Relaxed structures: Ni6SnTeSe

Films of Ni6SnTeSe with (100) faces were cut to different thicknesses. Each has the bulk's composition, and bare surfaces. Indices refer to the conventional cell of the ordered crystal (I4mm). The in-plane lattice was held at the bulk's, and all atoms relaxed.

Ni6SnTeSe (I4mm), relaxed in PBEsol:
{"group": "I4mm", "cell": {"a": 3.712, "c": 18.39}, "sites": [["Ni", "2a", 0, 0, 0.7012], ["Ni", "2a", 0, 0, 0.9999], ["Ni", "4b", 0, 0.5, 0.0994], ["Ni", "4b", 0, 0.5, 0.4008], ["Se", "2a", 0, 0, 0.8263], ["Sn", "2a", 0, 0, 0.5009], ["Te", "2a", 0, 0, 0.194]]}

The (100) surface of Ni6SnTeSe (I4mm), 3.7 Å film, relaxed in r2SCAN:
18
Lattice="18.558 0 0 0 3.7338 0 0 0 14.8559" pbc="T T F"
Te 12.257 1.867 5.755
Sn 0.356 1.867 6.033
Ni 17.207 0 6.147
Ni 10.724 0 6.487
Ni 1.967 0 6.811
Ni 9.223 1.867 6.793
Ni 7.464 0 7.209
Ni 13.079 0 7.222
Se 6.092 1.867 7.261
Se 15.371 0 7.595
Ni 3.8 1.867 7.634
Ni 16.743 1.867 7.646
Ni 11.246 1.867 8.045
Ni 18.502 0 8.063
Ni 1.445 1.867 8.369
Ni 7.928 1.867 8.709
Sn 9.635 0 8.823
Te 2.978 0 9.1

The (100) surface of Ni6SnTeSe (I4mm), 3.7 Å film, relaxed in PBEsol:
18
Lattice="18.3899 0 0 0 3.7119 0 0 0 14.8559" pbc="T T F"
Te 12.15 1.856 5.752
Sn 0.375 1.856 6.04
Ni 17.046 0 6.138
Ni 10.609 0 6.459
Ni 1.977 0 6.826
Ni 9.13 1.856 6.786
Ni 7.394 0 7.215
Ni 12.948 0 7.246
Se 6.03 1.856 7.276
Se 15.225 0 7.58
Ni 3.753 1.856 7.61
Ni 16.589 1.856 7.641
Ni 11.172 1.856 8.029
Ni 18.325 0 8.07
Ni 1.414 1.856 8.397
Ni 7.852 1.856 8.718
Sn 9.57 0 8.816
Te 2.955 0 9.104

The (100) surface of Ni6SnTeSe (I4mm), 7.4 Å film, relaxed in r2SCAN:
36
Lattice="18.558 0 0 0 3.7338 0 0 0 18.5677" pbc="T T F"
Te 12.193 1.867 5.948
Sn 0.465 1.867 6.375
Ni 17.312 0 6.468
Ni 10.732 0 6.579
Se 6.056 1.867 6.578
Ni 7.298 0 6.802
Ni 8.997 1.867 6.757
Ni 2.122 0 6.924
Ni 3.815 1.867 7.058
Ni 12.989 0 7.8
Se 15.408 0 7.817
Ni 16.795 1.867 8.038
Ni 11.031 1.867 8.233
Ni 0.156 0 8.369
Sn 9.116 0 8.504
Ni 1.943 1.867 8.609
Ni 7.267 1.867 8.661
Te 3.762 0 8.841
Te 13.041 1.867 9.727
Ni 16.546 0 9.907
Ni 11.222 0 9.959
Sn 18.395 1.867 10.063
Ni 9.435 1.867 10.199
Ni 1.752 0 10.335
Ni 7.516 0 10.53
Ni 3.71 1.867 10.768
Se 6.129 1.867 10.751
Ni 13.094 0 11.51
Ni 11.401 1.867 11.644
Ni 18.276 0 11.811
Ni 16.577 1.867 11.766
Se 15.335 0 11.989
Ni 1.453 1.867 11.988
Ni 8.033 1.867 12.1
Sn 9.744 0 12.192
Te 2.914 0 12.62

The (100) surface of Ni6SnTeSe (I4mm), 7.4 Å film, relaxed in PBEsol:
36
Lattice="18.3899 0 0 0 3.7119 0 0 0 18.5677" pbc="T T F"
Te 12.106 1.856 5.98
Sn 0.45 1.856 6.391
Ni 17.118 0 6.491
Ni 10.623 0 6.567
Se 6.003 1.856 6.586
Ni 7.238 0 6.804
Ni 8.924 1.856 6.755
Ni 2.119 0 6.934
Ni 3.779 1.856 7.031
Ni 12.849 0 7.806
Se 15.23 0 7.841
Ni 16.612 1.856 8.055
Ni 10.961 1.856 8.242
Ni 0.157 0 8.372
Sn 9.041 0 8.511
Ni 1.952 1.856 8.611
Ni 7.178 1.856 8.661
Te 3.783 0 8.831
Te 12.978 1.856 9.736
Ni 16.373 0 9.906
Ni 11.147 0 9.957
Sn 18.235 1.856 10.057
Ni 9.352 1.856 10.196
Ni 1.766 0 10.325
Ni 7.417 0 10.512
Se 6.035 1.856 10.726
Ni 3.654 1.856 10.761
Ni 12.974 0 11.537
Ni 11.314 1.856 11.634
Ni 18.119 0 11.813
Ni 16.433 1.856 11.763
Se 15.198 0 11.982
Ni 1.428 1.856 12.001
Ni 7.923 1.856 12.077
Sn 9.645 0 12.177
Te 2.912 0 12.587
